Relaxed surfaces of C9Zr12Sb6Au4 (P-31m)

Miller indices refer to the conventional cell with roughly a = 5.8 Å, c = 19.4 Å. A slab's termination, or an adsorbate's site, needn't be the most stable one. Unless it was free, the lattice is the bulk crystal's, which may come from another functional.

A (0001) slab (4 Au, 9 C, 6 Sb and 12 Zr atoms), relaxed in r2SCAN with the first 15 atoms held:
31
Lattice="5.7639 0 0 -2.882 4.9917 0 0 0 31.1719" pbc="T T F"
Zr 3.843 0 12.599
Zr 0.961 1.664 12.599
Zr -1.921 3.328 12.599
C 0 0 13.92
C 2.882 1.664 13.92
C 0 3.328 13.92
Zr 1.921 0 15.241
Zr -0.961 1.664 15.241
Zr 1.921 3.328 15.241
C 3.844 0 16.7
C 0.96 1.663 16.7
C -1.922 3.329 16.7
Zr 0 0 17.889
Zr 2.882 1.664 17.885
Zr 0 3.328 17.885
Sb 3.844 0 7.517
Sb 0.96 1.663 7.517
Sb -1.922 3.329 7.517
Zr 0 0 9.955
Zr 2.882 1.664 9.954
Zr 0 3.328 9.954
C 1.921 0 11.141
C -0.961 1.664 11.141
C 1.921 3.328 11.141
Sb 1.942 0 20.33
Sb -0.971 1.682 20.33
Sb 1.911 3.31 20.33
Au 2.879 0 23.526
Au -1.44 2.494 23.526
Au 1.442 2.498 23.526
Au 0 0 23.581
